Relaxed surfaces of FeCoSi2 (P21)

Miller indices refer to the conventional cell with roughly a = 4.4 Å, b = 4.4 Å, c = 4.5 Å, beta = 90.1°. A slab's termination, or an adsorbate's site, needn't be the most stable one. Unless it was free, the lattice is the bulk crystal's, which may come from another functional.

A (111) slab (8 Co, 8 Fe and 16 Si atoms, net moment 9.8 μB), relaxed in RPBE with the first 16 atoms held:
32
Lattice="6.3312 0 0 3.1493 5.4945 0 0 0 24.1759" pbc="T T F"
Si 5.207 3.912 5.895
Fe 2.66 0.658 6.746
Co 6.802 2.249 6.805
Co 2.942 3.367 6.803
Si 0.449 0 7.33
Si 4.624 1.764 7.298
Si 7.34 4.52 7.325
Fe 5.178 3.92 8.222
Si 2.038 2.089 8.443
Co 3.615 0.362 9.274
Co 6.061 1.575 9.253
Fe 2.717 4.336 9.265
Si 4.187 2.683 10.033
Si 6.77 3.667 10.018
Si 4.597 5.413 10.014
Fe 2.023 2.08 10.693
Si 5.198 0.263 10.974
Fe 5.891 2.498 11.845
Co 3.594 4.029 11.847
Co 6.044 5.25 11.853
Si 1.01 0.835 12.614
Si 3.612 1.847 12.614
Si 7.769 3.571 12.625
Fe 5.175 0.248 13.27
Si 5.187 3.912 13.527
Co 6.801 2.181 14.431
Co 2.943 3.379 14.415
Fe 2.719 0.669 14.496
Si 0.424 0.012 15.194
Si 4.618 1.804 15.169
Si 7.402 4.433 15.183
Fe 5.224 3.982 15.751

A (111) slab (8 Co, 8 Fe and 16 Si atoms, net moment 9.6 μB), relaxed in RPBE with the first 16 atoms held:
32
Lattice="6.3312 0 0 3.1493 5.4945 0 0 0 24.1759" pbc="T T F"
Fe 5.22 3.986 5.928
Si 0.42 0.012 6.491
Si 4.613 1.811 6.519
Si 7.397 4.433 6.501
Fe 2.717 0.671 7.189
Co 6.799 2.187 7.249
Co 2.936 3.379 7.273
Si 5.187 3.917 8.149
Fe 5.18 0.251 8.408
Si 1.023 0.851 9.061
Si 3.606 1.834 9.077
Si 7.764 3.58 9.081
Fe 5.884 2.503 9.83
Co 3.6 4.024 9.82
Co 6.046 5.237 9.842
Si 5.202 0.266 10.693
Fe 2.026 2.077 10.959
Si 4.18 2.672 11.653
Si 6.778 3.662 11.677
Si 4.599 5.423 11.678
Co 3.634 0.339 12.42
Co 6.034 1.566 12.431
Fe 2.721 4.36 12.413
Si 2.042 2.091 13.223
Fe 5.177 3.917 13.461
Si 4.625 1.763 14.393
Si 7.337 4.52 14.372
Si 3.596 5.492 14.351
Fe 2.656 0.662 14.928
Co 6.808 2.247 14.869
Co 2.938 3.363 14.873
Si 5.201 3.916 15.786

A (111) slab with O added as an adsorbate (8 Co, 8 Fe, 1 O and 16 Si atoms, net moment 11.6 μB), relaxed in RPBE with the first 16 atoms held:
33
Lattice="6.3312 0 0 3.1493 5.4945 0 0 0 24.1759" pbc="T T F"
Fe 5.22 3.986 5.928
Si 0.42 0.012 6.491
Si 4.613 1.811 6.519
Si 7.397 4.433 6.501
Fe 2.717 0.671 7.189
Co 6.799 2.187 7.249
Co 2.936 3.379 7.273
Si 5.187 3.917 8.149
Fe 5.18 0.251 8.408
Si 1.023 0.851 9.061
Si 3.606 1.834 9.077
Si 7.764 3.58 9.081
Fe 5.884 2.503 9.83
Co 3.6 4.024 9.82
Co 6.046 5.237 9.842
Si 5.202 0.266 10.693
Fe 2.027 2.079 10.962
Si 4.187 2.682 11.65
Si 6.773 3.672 11.676
Si 4.607 5.421 11.683
Co 3.633 0.367 12.441
Co 6.045 1.566 12.41
Fe 2.719 4.349 12.392
Si 2.049 2.094 13.244
Fe 5.169 3.929 13.506
Si 0.403 0.008 14.3
Si 4.598 1.731 14.295
Si 7.364 4.464 14.279
Co 6.758 2.239 14.857
Co 2.978 3.376 14.889
Fe 2.671 0.653 15.125
Si 5.133 3.687 15.871
O 5.544 5.078 16.66

A (111) slab with O added as an adsorbate (8 Co, 8 Fe, 1 O and 16 Si atoms, net moment 10.1 μB), relaxed in RPBE with the first 16 atoms held:
33
Lattice="6.3312 0 0 3.1493 5.4945 0 0 0 24.1759" pbc="T T F"
Si 5.207 3.912 5.895
Fe 2.66 0.658 6.746
Co 6.802 2.249 6.805
Co 2.942 3.367 6.803
Si 0.449 0 7.33
Si 4.624 1.764 7.298
Si 7.34 4.52 7.325
Fe 5.178 3.92 8.222
Si 2.038 2.089 8.443
Co 3.615 0.362 9.274
Co 6.061 1.575 9.253
Fe 2.717 4.336 9.265
Si 4.187 2.683 10.033
Si 6.77 3.667 10.018
Si 4.597 5.413 10.014
Fe 2.023 2.08 10.693
Si 5.204 0.264 10.994
Co 3.589 4.045 11.824
Fe 5.888 2.49 11.851
Co 6.056 5.253 11.854
Si 1.017 0.845 12.626
Si 3.622 1.833 12.581
Si 7.756 3.592 12.607
Fe 5.193 0.243 13.345
Si 5.176 3.929 13.5
Co 2.934 3.334 14.305
Fe 2.698 0.671 14.534
Co 6.867 2.184 14.469
Si 4.612 1.878 15.077
Si 0.351 0.006 15.326
Si 7.501 4.502 15.396
Fe 5.261 4.006 15.701
O 8.638 5.158 16.553
